Relaxed structures from a DFT study of Nb on Si's site paired with one Si vacancy in NbSi2 (P6222)

They can include metastable forms and reference structures, such as a clean host or a free molecule. Learned potentials proposed many of the starting structures, and made any amorphous part.

A periodic cell (Nb55Si106), relaxed in r2SCAN:
161
Lattice="0 0 13.1637 14.3827 0 0 7.1914 12.4558 0" pbc="T T T"
Si 13.079 4.814 1.047
Si 1.146 0.691 1.102
Si 5.91 0.672 1.12
Si 10.719 0.651 1.092
Nb 3.581 2.086 1.071
Nb 8.394 2.068 1.088
Nb 13.136 2.068 1.084
Si 6.067 3.488 1.076
Si 10.818 3.494 1.087
Si 15.515 3.468 1.056
Si 8.341 4.812 1.089
Nb 6.007 6.225 1.103
Nb 10.765 6.237 1.084
Nb 15.554 6.191 1.092
Si 13.25 7.64 1.107
Si 17.995 7.603 1.123
Si 8.446 7.656 1.094
Si 15.512 8.947 1.096
Si 5.925 8.957 1.1
Si 10.729 8.972 1.098
Nb 8.386 10.388 1.099
Nb 13.179 10.381 1.097
Nb 17.974 10.371 1.103
Si 10.842 11.817 1.099
Si 15.626 11.789 1.095
Si 20.429 11.799 1.098
Si 3.574 4.833 1.171
Nb 2.397 0.023 3.29
Nb 7.193 0.007 3.291
Nb 11.984 0.007 3.29
Si 9.588 1.318 3.29
Si 4.713 1.41 3.318
Si 14.463 1.409 3.263
Si 7.231 2.821 3.292
Si 11.945 2.82 3.288
Nb 2.397 3.716 3.291
Nb 4.97 4.186 3.316
Nb 9.588 4.161 3.29
Nb 14.206 4.185 3.265
Si 7.244 5.498 3.29
Si 11.933 5.498 3.291
Si 4.727 6.948 3.279
Si 14.449 6.948 3.302
Si 9.588 7.006 3.29
Nb 7.191 8.315 3.29
Nb 11.986 8.315 3.291
Nb 16.78 8.36 3.29
Si 9.588 9.642 3.29
Si 14.375 9.612 3.289
Si 19.184 9.612 3.292
Si 16.78 11.142 3.29
Si 7.193 11.168 3.291
Si 11.984 11.168 3.29
Si 15.602 4.833 5.41
Si 3.648 0.69 5.478
Si 8.458 0.651 5.488
Si 13.266 0.671 5.461
Nb 1.213 2.086 5.509
Nb 6.041 2.068 5.496
Nb 10.783 2.068 5.493
Si 3.661 3.468 5.524
Si 8.359 3.494 5.494
Si 13.11 3.488 5.505
Si 6.098 4.814 5.533
Si 10.836 4.812 5.492
Nb 3.623 6.191 5.489
Nb 8.411 6.237 5.497
Nb 13.17 6.225 5.478
Si 5.926 7.64 5.474
Si 15.564 7.603 5.458
Si 10.731 7.656 5.487
Si 18.047 8.946 5.485
Si 8.448 8.972 5.483
Si 13.252 8.957 5.481
Nb 5.998 10.381 5.484
Nb 10.791 10.388 5.482
Nb 15.586 10.371 5.478
Si 8.335 11.817 5.482
Si 13.13 11.799 5.483
Si 17.934 11.789 5.486
Si 10.729 0.648 7.679
Si 1.146 0.672 7.68
Si 5.937 0.651 7.684
Nb 3.6 2.067 7.694
Nb 8.397 2.072 7.686
Nb 13.181 2.072 7.679
Si 6.066 3.487 7.694
Si 10.845 3.493 7.683
Si 15.642 3.51 7.655
Si 3.539 4.801 7.667
Si 8.338 4.812 7.686
Si 13.121 4.81 7.676
Nb 5.994 6.233 7.684
Nb 10.782 6.231 7.682
Nb 15.587 6.219 7.668
Si 13.247 7.642 7.675
Si 18.034 7.627 7.667
Si 8.447 7.657 7.681
Si 15.524 8.944 7.667
Si 5.937 8.96 7.675
Si 10.731 8.969 7.677
Nb 8.393 10.387 7.676
Nb 13.186 10.375 7.678
Nb 17.981 10.372 7.677
Si 10.852 11.802 7.676
Si 15.642 11.787 7.678
Si 20.435 11.803 7.672
Nb 2.397 0.002 9.872
Si 4.796 1.315 9.88
Si 9.588 1.305 9.872
Si 14.381 1.315 9.865
Si 2.397 2.849 9.872
Si 7.194 2.833 9.875
Si 11.982 2.833 9.869
Nb 4.794 4.15 9.876
Nb 14.383 4.15 9.868
Nb 9.588 4.153 9.872
Si 7.191 5.468 9.878
Si 11.986 5.468 9.867
Si 16.78 5.46 9.872
Si 4.791 6.983 9.878
Si 9.588 6.994 9.872
Si 14.386 6.983 9.866
Nb 7.189 8.305 9.875
Nb 11.987 8.305 9.869
Nb 16.78 8.293 9.872
Si 9.588 9.625 9.872
Si 14.385 9.613 9.872
Si 19.174 9.613 9.873
Si 7.19 11.139 9.871
Si 11.987 11.139 9.874
Si 16.78 11.127 9.872
Nb 14.385 12.45 9.874
Nb 19.175 12.45 9.87
Nb 1.194 2.067 12.05
Si 8.447 0.648 12.066
Si 3.648 0.672 12.064
Si 13.24 0.651 12.061
Nb 5.996 2.072 12.066
Nb 10.78 2.072 12.059
Si 3.534 3.51 12.089
Si 8.332 3.493 12.062
Si 13.111 3.488 12.05
Si 6.055 4.81 12.069
Si 10.839 4.812 12.059
Si 15.637 4.801 12.078
Nb 3.59 6.219 12.076
Nb 8.395 6.231 12.062
Nb 13.183 6.233 12.06
Si 5.93 7.642 12.07
Si 15.526 7.627 12.077
Si 10.729 7.657 12.063
Si 18.035 8.944 12.078
Si 8.446 8.969 12.067
Si 13.239 8.96 12.069
Nb 5.991 10.375 12.067
Nb 10.784 10.387 12.069
Nb 15.579 10.372 12.068
Si 8.325 11.802 12.069
Si 13.124 11.803 12.073
Si 17.917 11.787 12.066

A periodic cell (Nb55Si106), relaxed in r2SCAN:
161
Lattice="0 0 13.1637 14.3827 0 0 7.1914 12.4558 0" pbc="T T T"
Nb 3.755 2.013 0.986
Si 3.527 4.758 1.047
Si 5.985 0.623 1.089
Si 1.143 0.68 1.059
Si 10.739 0.66 1.103
Nb 8.406 2.075 1.093
Nb 13.164 2.071 1.131
Si 6.078 3.491 1.078
Si 10.851 3.498 1.106
Si 8.333 4.813 1.092
Si 13.189 4.781 1.096
Nb 5.976 6.215 1.091
Nb 10.781 6.23 1.093
Nb 15.57 6.215 1.12
Si 8.449 7.649 1.094
Si 13.24 7.633 1.105
Si 18.031 7.633 1.103
Si 15.525 8.938 1.099
Si 5.933 8.958 1.095
Si 10.733 8.96 1.09
Nb 8.397 10.397 1.093
Nb 13.198 10.364 1.093
Nb 17.981 10.378 1.101
Si 10.879 11.776 1.073
Si 15.65 11.792 1.099
Si 20.444 11.806 1.1
Nb 1.77 3.067 2.192
Nb 11.997 0.015 3.294
Si 9.585 1.319 3.297
Si 14.401 1.329 3.328
Si 4.738 1.356 3.291
Si 7.182 2.827 3.282
Si 11.951 2.853 3.314
Nb 4.789 4.135 3.267
Nb 9.568 4.156 3.294
Si 16.74 5.433 3.34
Si 7.17 5.458 3.288
Si 11.93 5.494 3.298
Si 4.787 6.976 3.284
Si 9.579 6.993 3.288
Si 14.368 7.008 3.309
Nb 7.189 8.305 3.286
Nb 11.977 8.317 3.294
Nb 16.777 8.282 3.296
Si 9.585 9.63 3.284
Si 14.385 9.622 3.296
Si 19.174 9.617 3.292
Si 11.987 11.146 3.281
Si 16.783 11.141 3.293
Si 7.195 11.152 3.287
Nb 9.595 12.435 3.256
Nb 14.388 12.451 3.295
Nb 14.249 4.258 3.4
Si 3.619 0.695 5.45
Si 3.479 3.472 5.397
Si 8.442 0.658 5.489
Si 13.244 0.673 5.499
Nb 5.986 2.076 5.476
Nb 10.766 2.078 5.498
Nb 15.563 2.11 5.487
Si 8.315 3.495 5.486
Si 13.091 3.483 5.54
Si 6.02 4.805 5.478
Si 10.819 4.819 5.495
Si 15.641 4.811 5.516
Nb 8.376 6.231 5.481
Nb 13.169 6.232 5.5
Nb 17.976 6.24 5.487
Si 10.716 7.649 5.485
Si 5.929 7.651 5.479
Si 15.518 7.653 5.499
Si 8.442 8.968 5.48
Si 13.239 8.968 5.484
Si 18.036 8.963 5.489
Nb 10.783 10.386 5.476
Nb 15.58 10.383 5.487
Nb 20.376 10.389 5.482
Si 8.336 11.814 5.474
Si 13.114 11.805 5.479
Si 17.92 11.802 5.487
Si 1.14 0.675 7.661
Si 5.937 0.66 7.67
Si 10.733 0.658 7.689
Nb 3.596 2.082 7.666
Nb 8.393 2.076 7.681
Nb 13.185 2.076 7.699
Si 6.046 3.494 7.665
Si 10.844 3.496 7.69
Si 15.64 3.494 7.687
Si 3.536 4.795 7.651
Si 8.326 4.811 7.677
Si 13.127 4.82 7.697
Nb 5.991 6.23 7.672
Nb 10.782 6.232 7.687
Nb 15.58 6.235 7.693
Si 13.246 7.65 7.688
Si 18.033 7.645 7.685
Si 8.446 7.652 7.674
Si 5.935 8.965 7.676
Si 10.729 8.969 7.674
Si 15.528 8.967 7.684
Nb 8.391 10.388 7.668
Nb 13.188 10.381 7.675
Nb 17.984 10.383 7.68
Si 10.85 11.811 7.656
Si 15.647 11.798 7.68
Si 20.437 11.803 7.683
Nb 2.397 0 9.852
Nb 11.993 0.005 9.883
Si 4.803 1.322 9.853
Si 9.596 1.32 9.877
Si 14.399 1.324 9.889
Si 2.398 2.836 9.864
Si 7.194 2.84 9.863
Si 11.996 2.845 9.895
Nb 4.802 4.154 9.857
Nb 9.588 4.156 9.876
Nb 14.389 4.155 9.885
Si 7.194 5.475 9.867
Si 11.986 5.471 9.881
Si 16.768 5.459 9.899
Si 4.797 6.984 9.866
Si 9.586 6.993 9.871
Si 14.386 6.982 9.885
Nb 7.192 8.31 9.871
Nb 11.985 8.306 9.87
Nb 16.783 8.303 9.879
Si 9.587 9.623 9.862
Si 14.387 9.616 9.874
Si 19.18 9.622 9.875
Si 7.195 11.144 9.868
Si 11.989 11.139 9.861
Si 16.787 11.14 9.877
Nb 14.389 12.453 9.864
Si 3.663 0.623 12.011
Si 3.537 3.495 12.034
Si 8.459 0.648 12.066
Si 13.255 0.67 12.077
Nb 1.238 2.077 12.064
Nb 6.005 2.064 12.051
Nb 10.795 2.075 12.075
Si 8.339 3.493 12.066
Si 13.176 3.481 12.101
Si 6.061 4.809 12.052
Si 10.858 4.803 12.071
Nb 3.608 6.232 12.064
Nb 8.394 6.228 12.064
Nb 13.188 6.222 12.074
Si 5.936 7.645 12.061
Si 10.732 7.639 12.062
Si 15.535 7.616 12.073
Si 13.253 8.948 12.065
Si 8.453 8.964 12.064
Si 18.045 8.96 12.072
Nb 6.002 10.384 12.069
Nb 10.8 10.362 12.053
Nb 15.591 10.369 12.07
Si 8.344 11.806 12.051
Si 13.147 11.778 12.056
Si 17.929 11.794 12.07
Si 15.651 4.748 12.154

A periodic cell (Nb55Si106), relaxed in r2SCAN:
161
Lattice="0 0 13.1637 14.3827 0 0 7.1914 12.4558 0" pbc="T T T"
Nb 3.624 2.049 0.986
Si 15.578 3.477 1.004
Si 1.17 0.704 1.098
Si 5.941 0.672 1.093
Si 10.727 0.65 1.093
Nb 8.388 2.076 1.092
Nb 13.171 2.074 1.085
Si 5.959 3.544 1.081
Si 10.833 3.49 1.091
Si 8.321 4.796 1.095
Si 13.11 4.806 1.058
Nb 10.783 6.228 1.094
Nb 15.55 6.241 1.099
Nb 6.057 6.259 1.099
Si 18.039 7.522 1.113
Si 13.254 7.643 1.101
Si 8.453 7.65 1.097
Si 15.534 8.947 1.097
Si 5.922 8.959 1.098
Si 10.734 8.969 1.096
Nb 8.387 10.382 1.093
Nb 13.191 10.381 1.098
Nb 17.979 10.371 1.1
Si 10.856 11.824 1.076
Si 15.64 11.794 1.098
Si 20.433 11.797 1.097
Nb 2.403 2.873 3.245
Nb 7.188 0.002 3.29
Nb 11.988 0.001 3.29
Si 4.758 1.346 3.273
Si 9.585 1.318 3.286
Si 14.417 1.343 3.298
Si 7.18 2.842 3.27
Si 11.98 2.834 3.289
Nb 9.592 4.15 3.29
Nb 14.328 4.189 3.253
Si 7.201 5.46 3.297
Si 11.979 5.471 3.289
Si 16.816 5.552 3.307
Si 4.796 6.937 3.279
Si 9.592 6.987 3.291
Si 14.381 6.992 3.303
Nb 7.193 8.304 3.285
Nb 11.985 8.314 3.291
Nb 16.782 8.291 3.299
Si 9.589 9.633 3.289
Si 14.385 9.626 3.293
Si 19.176 9.613 3.288
Si 7.185 11.139 3.287
Si 11.987 11.148 3.286
Si 16.782 11.14 3.293
Nb 9.587 12.417 3.292
Nb 4.822 4.16 3.358
Si 15.664 4.788 5.444
Si 3.626 0.708 5.473
Si 8.449 0.658 5.484
Si 13.242 0.656 5.485
Nb 6.009 2.077 5.482
Nb 10.786 2.074 5.484
Si 8.338 3.487 5.481
Si 13.126 3.491 5.49
Si 6.054 4.816 5.511
Si 10.846 4.809 5.489
Nb 8.397 6.227 5.485
Nb 13.188 6.222 5.488
Nb 17.987 6.247 5.521
Si 5.934 7.647 5.483
Si 10.732 7.645 5.485
Si 15.52 7.655 5.494
Si 8.449 8.963 5.483
Si 13.241 8.962 5.483
Si 18.04 8.961 5.488
Nb 10.792 10.38 5.487
Nb 15.577 10.385 5.487
Nb 20.371 10.38 5.483
Si 8.324 11.805 5.495
Si 13.125 11.8 5.484
Si 17.92 11.795 5.484
Nb 15.55 2.067 5.578
Si 3.577 3.498 5.551
Si 1.139 0.644 7.705
Si 5.934 0.656 7.677
Si 10.73 0.656 7.679
Nb 3.598 2.067 7.704
Nb 8.393 2.072 7.678
Nb 13.186 2.075 7.685
Si 6.063 3.487 7.68
Si 10.85 3.49 7.679
Si 15.652 3.507 7.71
Si 3.529 4.808 7.69
Si 8.334 4.81 7.68
Si 13.13 4.808 7.683
Nb 5.996 6.228 7.688
Nb 10.788 6.226 7.68
Nb 15.586 6.23 7.673
Si 8.448 7.642 7.679
Si 13.246 7.643 7.68
Si 18.041 7.655 7.694
Si 5.938 8.962 7.683
Si 10.729 8.96 7.679
Si 15.529 8.962 7.68
Nb 8.39 10.374 7.678
Nb 13.187 10.376 7.676
Nb 17.985 10.381 7.68
Si 10.851 11.799 7.671
Si 15.644 11.795 7.678
Si 20.433 11.794 7.684
Si 4.804 1.315 9.873
Si 9.59 1.31 9.871
Si 14.377 1.31 9.861
Si 2.42 2.848 9.894
Si 7.199 2.835 9.87
Si 11.983 2.831 9.873
Nb 9.592 4.15 9.871
Nb 4.804 4.154 9.856
Nb 14.384 4.151 9.887
Si 7.189 5.457 9.887
Si 11.985 5.463 9.87
Si 16.782 5.47 9.87
Si 4.794 6.974 9.883
Si 9.587 6.985 9.873
Si 14.387 6.984 9.869
Nb 7.192 8.3 9.876
Nb 11.987 8.3 9.871
Nb 16.784 8.294 9.883
Si 9.589 9.616 9.871
Si 14.383 9.615 9.875
Si 19.172 9.614 9.879
Si 7.191 11.129 9.875
Si 11.986 11.136 9.868
Si 16.78 11.131 9.875
Nb 9.589 12.443 9.867
Nb 14.388 12.448 9.867
Nb 19.172 12.445 9.875
Si 3.659 0.659 12.025
Nb 1.185 2.05 12.024
Nb 17.964 6.232 12.034
Si 13.245 0.65 12.062
Si 8.448 0.654 12.063
Nb 6.007 2.074 12.052
Nb 10.78 2.072 12.063
Si 3.546 3.532 12.06
Si 8.319 3.494 12.063
Si 13.115 3.484 12.056
Si 5.994 4.821 12.09
Si 10.839 4.809 12.066
Si 15.682 4.808 12.099
Nb 8.388 6.228 12.072
Nb 13.186 6.226 12.062
Si 5.932 7.646 12.067
Si 10.73 7.645 12.068
Si 15.521 7.641 12.069
Si 18.04 8.937 12.09
Si 8.446 8.965 12.065
Si 13.24 8.961 12.066
Nb 10.789 10.373 12.063
Nb 15.578 10.376 12.07
Nb 20.373 10.379 12.068
Si 8.329 11.792 12.064
Si 13.13 11.796 12.062
Si 17.919 11.787 12.07

A periodic cell (Nb55Si106), relaxed in r2SCAN:
161
Lattice="0 0 13.1637 14.3827 0 0 7.1914 12.4558 0" pbc="T T T"
Nb 3.639 2.068 0.988
Si 15.609 3.517 1.034
Si 1.17 0.707 1.104
Si 5.947 0.652 1.086
Si 10.731 0.658 1.094
Nb 8.398 2.074 1.094
Nb 13.174 2.078 1.09
Si 6.06 3.492 1.089
Si 10.837 3.497 1.099
Si 3.575 4.828 1.137
Si 8.312 4.816 1.113
Si 13.113 4.812 1.065
Nb 6.003 6.232 1.058
Nb 10.787 6.231 1.095
Nb 15.573 6.239 1.081
Si 8.445 7.647 1.094
Si 13.241 7.645 1.093
Si 5.912 8.93 1.141
Si 10.728 8.966 1.097
Si 15.537 8.961 1.081
Nb 8.38 10.378 1.094
Nb 13.187 10.377 1.095
Nb 17.982 10.397 1.097
Si 10.856 11.797 1.077
Si 15.644 11.796 1.097
Si 20.435 11.798 1.1
Si 18.072 7.627 1.153
Nb 7.189 0.006 3.289
Si 4.772 1.325 3.268
Si 9.59 1.319 3.292
Si 14.4 1.326 3.313
Nb 2.388 2.751 3.29
Si 7.2 2.845 3.288
Si 11.984 2.838 3.291
Nb 4.824 4.107 3.323
Nb 9.582 4.161 3.293
Nb 14.354 4.178 3.252
Si 7.095 5.539 3.306
Si 11.984 5.467 3.287
Si 16.908 5.589 3.269
Si 9.579 6.978 3.289
Si 14.392 6.982 3.289
Nb 7.226 8.314 3.295
Nb 11.986 8.307 3.288
Nb 16.744 8.311 3.286
Si 9.581 9.611 3.298
Si 14.392 9.61 3.285
Si 19.178 9.558 3.288
Si 7.177 11.129 3.289
Si 11.993 11.135 3.289
Si 16.787 11.134 3.293
Nb 9.587 12.404 3.291
Nb 19.181 12.451 3.291
Si 15.671 4.785 5.434
Si 5.905 7.615 5.431
Si 18.064 8.933 5.442
Si 3.62 0.704 5.48
Si 8.447 0.659 5.483
Si 13.235 0.652 5.495
Nb 6.006 2.074 5.485
Nb 10.782 2.082 5.485
Si 3.573 3.506 5.547
Si 8.329 3.502 5.484
Si 13.128 3.495 5.489
Si 10.847 4.81 5.489
Si 6.021 4.863 5.487
Nb 8.401 6.224 5.49
Nb 13.183 6.228 5.483
Nb 17.964 6.248 5.539
Si 10.732 7.644 5.484
Si 15.518 7.655 5.487
Si 8.434 8.96 5.498
Si 13.241 8.965 5.479
Nb 10.795 10.377 5.488
Nb 15.582 10.384 5.483
Nb 20.371 10.39 5.487
Si 8.319 11.796 5.505
Si 13.128 11.798 5.483
Si 17.918 11.795 5.48
Nb 15.541 2.061 5.596
Si 1.134 0.64 7.717
Si 5.93 0.657 7.676
Si 10.729 0.657 7.677
Nb 3.597 2.069 7.705
Nb 8.39 2.075 7.676
Nb 13.185 2.077 7.69
Si 6.061 3.501 7.674
Si 10.85 3.491 7.68
Si 15.651 3.519 7.707
Si 3.543 4.823 7.684
Si 8.332 4.809 7.68
Si 13.127 4.81 7.676
Nb 5.998 6.231 7.698
Nb 10.79 6.228 7.681
Nb 15.595 6.23 7.662
Si 8.444 7.64 7.68
Si 13.245 7.646 7.673
Si 18.045 7.659 7.686
Si 5.945 8.941 7.651
Si 10.727 8.962 7.679
Si 15.53 8.965 7.674
Nb 8.388 10.374 7.688
Nb 13.183 10.376 7.676
Nb 17.986 10.381 7.671
Si 10.846 11.798 7.675
Si 15.644 11.796 7.677
Si 20.429 11.79 7.691
Si 4.799 1.316 9.872
Si 9.589 1.316 9.872
Si 14.378 1.313 9.873
Si 2.399 2.847 9.872
Si 7.194 2.836 9.868
Si 11.981 2.835 9.873
Nb 4.799 4.16 9.867
Nb 9.59 4.152 9.871
Nb 14.379 4.158 9.879
Si 7.193 5.465 9.88
Si 11.984 5.465 9.87
Si 16.78 5.482 9.868
Si 4.791 6.997 9.88
Si 9.585 6.984 9.872
Si 14.39 6.987 9.864
Nb 7.191 8.303 9.873
Nb 11.987 8.298 9.869
Nb 16.78 8.309 9.875
Si 9.588 9.614 9.875
Si 14.383 9.617 9.866
Si 19.178 9.622 9.875
Si 7.188 11.132 9.884
Si 11.985 11.136 9.865
Si 16.785 11.135 9.868
Nb 9.588 12.446 9.875
Nb 14.387 12.453 9.866
Nb 19.174 12.453 9.877
Si 3.662 0.643 12.03
Nb 1.198 2.07 12.039
Si 3.525 3.522 12.039
Si 8.449 0.659 12.062
Si 13.246 0.654 12.07
Nb 5.996 2.073 12.056
Nb 10.785 2.078 12.067
Si 8.33 3.497 12.068
Si 13.117 3.488 12.057
Si 6.043 4.817 12.069
Si 10.84 4.81 12.066
Si 15.646 4.817 12.059
Nb 8.38 6.226 12.073
Nb 13.182 6.229 12.056
Nb 17.97 6.234 12.063
Si 5.929 7.648 12.066
Si 10.728 7.645 12.067
Si 15.527 7.651 12.062
Si 18.029 8.944 12.101
Si 8.444 8.964 12.068
Si 13.242 8.964 12.062
Nb 5.992 10.376 12.078
Nb 10.789 10.372 12.061
Nb 15.578 10.384 12.06
Si 8.33 11.798 12.071
Si 13.131 11.792 12.055
Si 17.921 11.795 12.065

A periodic cell (Nb55Si106), relaxed in r2SCAN:
161
Lattice="0 0 13.1637 14.3827 0 0 7.1914 12.4558 0" pbc="T T T"
Nb 3.64 2.062 0.984
Si 15.604 3.506 1.038
Si 1.171 0.708 1.106
Si 5.943 0.653 1.089
Si 10.728 0.659 1.096
Nb 8.394 2.063 1.091
Nb 13.17 2.072 1.091
Si 6.074 3.521 1.134
Si 10.825 3.497 1.084
Si 3.526 4.782 1.119
Si 13.11 4.813 1.071
Nb 5.974 6.221 1.056
Nb 10.786 6.231 1.092
Nb 15.578 6.238 1.086
Si 8.402 7.597 1.119
Si 13.238 7.645 1.09
Si 18.06 7.647 1.115
Si 5.93 8.961 1.096
Si 10.719 8.954 1.096
Si 15.527 8.963 1.097
Nb 8.38 10.376 1.099
Nb 13.185 10.371 1.093
Nb 17.976 10.386 1.098
Si 10.856 11.794 1.076
Si 15.642 11.798 1.094
Si 20.43 11.8 1.095
Si 8.292 4.838 1.158
Nb 7.188 0.018 3.289
Nb 11.988 0.007 3.291
Si 4.784 1.33 3.262
Si 9.583 1.33 3.291
Si 14.4 1.335 3.313
Nb 2.41 2.737 3.291
Si 11.974 2.847 3.285
Si 7.197 2.888 3.285
Nb 9.622 4.149 3.287
Nb 4.791 4.153 3.33
Nb 14.355 4.174 3.255
Si 11.977 5.479 3.289
Si 16.796 5.517 3.288
Si 4.896 6.925 3.307
Si 9.483 6.913 3.276
Si 14.382 6.993 3.286
Nb 11.982 8.302 3.287
Nb 16.786 8.297 3.292
Nb 7.192 8.374 3.291
Si 9.595 9.607 3.292
Si 14.383 9.619 3.29
Si 19.173 9.607 3.289
Si 7.181 11.144 3.292
Si 11.996 11.138 3.287
Si 16.78 11.147 3.292
Nb 9.592 12.398 3.291
Si 8.309 3.529 5.439
Si 3.625 0.708 5.478
Si 8.45 0.66 5.48
Si 13.235 0.653 5.492
Nb 6.007 2.06 5.487
Nb 10.781 2.077 5.485
Si 13.125 3.49 5.488
Si 6.088 4.839 5.456
Si 10.849 4.808 5.488
Si 15.656 4.783 5.458
Nb 8.409 6.222 5.527
Nb 13.193 6.225 5.484
Nb 17.974 6.246 5.5
Si 5.984 7.597 5.464
Si 10.714 7.638 5.463
Si 15.52 7.654 5.486
Si 8.456 8.962 5.489
Si 13.238 8.959 5.479
Si 18.044 8.959 5.485
Nb 5.991 10.376 5.481
Nb 10.799 10.381 5.488
Nb 15.583 10.379 5.482
Si 8.325 11.798 5.506
Si 13.126 11.799 5.485
Si 17.92 11.796 5.482
Nb 15.542 2.065 5.595
Si 3.587 3.51 5.555
Si 1.134 0.64 7.716
Si 5.932 0.655 7.679
Si 10.726 0.659 7.679
Nb 3.597 2.069 7.71
Nb 8.386 2.076 7.666
Nb 13.182 2.074 7.69
Si 6.05 3.509 7.656
Si 10.842 3.49 7.677
Si 15.652 3.515 7.712
Si 3.537 4.82 7.687
Si 8.328 4.806 7.682
Si 13.122 4.808 7.675
Nb 5.987 6.227 7.698
Nb 10.778 6.228 7.672
Nb 15.583 6.232 7.673
Si 8.439 7.636 7.677
Si 13.24 7.642 7.675
Si 18.041 7.655 7.684
Si 5.935 8.953 7.671
Si 10.729 8.956 7.675
Si 15.521 8.965 7.676
Nb 8.39 10.373 7.683
Nb 13.18 10.373 7.676
Nb 17.981 10.382 7.68
Si 10.845 11.798 7.676
Si 15.64 11.798 7.673
Si 20.431 11.789 7.688
Si 4.803 1.317 9.876
Si 9.584 1.321 9.867
Si 14.378 1.313 9.872
Si 2.398 2.848 9.874
Si 7.197 2.833 9.87
Si 11.981 2.837 9.871
Nb 4.798 4.157 9.866
Nb 9.589 4.15 9.874
Nb 14.379 4.163 9.877
Si 7.194 5.457 9.874
Si 11.98 5.468 9.87
Si 16.784 5.486 9.872
Si 4.792 6.991 9.884
Si 9.588 6.987 9.868
Si 14.386 6.99 9.865
Nb 7.191 8.301 9.875
Nb 11.987 8.301 9.871
Nb 16.779 8.309 9.87
Si 9.587 9.616 9.874
Si 14.382 9.62 9.869
Si 19.18 9.619 9.873
Si 7.193 11.133 9.88
Si 11.985 11.135 9.865
Si 16.78 11.139 9.871
Nb 9.589 12.446 9.874
Nb 14.387 12.453 9.867
Nb 19.173 12.453 9.875
Si 3.664 0.638 12.029
Nb 1.198 2.071 12.039
Si 3.533 3.513 12.034
Si 8.448 0.659 12.06
Si 13.246 0.655 12.067
Nb 5.998 2.073 12.062
Nb 10.788 2.072 12.063
Si 8.336 3.515 12.098
Si 13.119 3.488 12.059
Si 6.059 4.806 12.064
Si 10.839 4.812 12.065
Si 15.646 4.815 12.06
Nb 3.604 6.233 12.08
Nb 8.394 6.225 12.055
Nb 13.188 6.227 12.056
Si 5.945 7.637 12.072
Si 10.727 7.642 12.064
Si 15.527 7.652 12.062
Si 8.452 8.95 12.078
Si 13.243 8.963 12.06
Si 18.037 8.96 12.072
Nb 5.993 10.378 12.069
Nb 10.79 10.37 12.061
Nb 15.58 10.379 12.063
Si 8.331 11.794 12.071
Si 13.131 11.791 12.057
Si 17.919 11.795 12.065
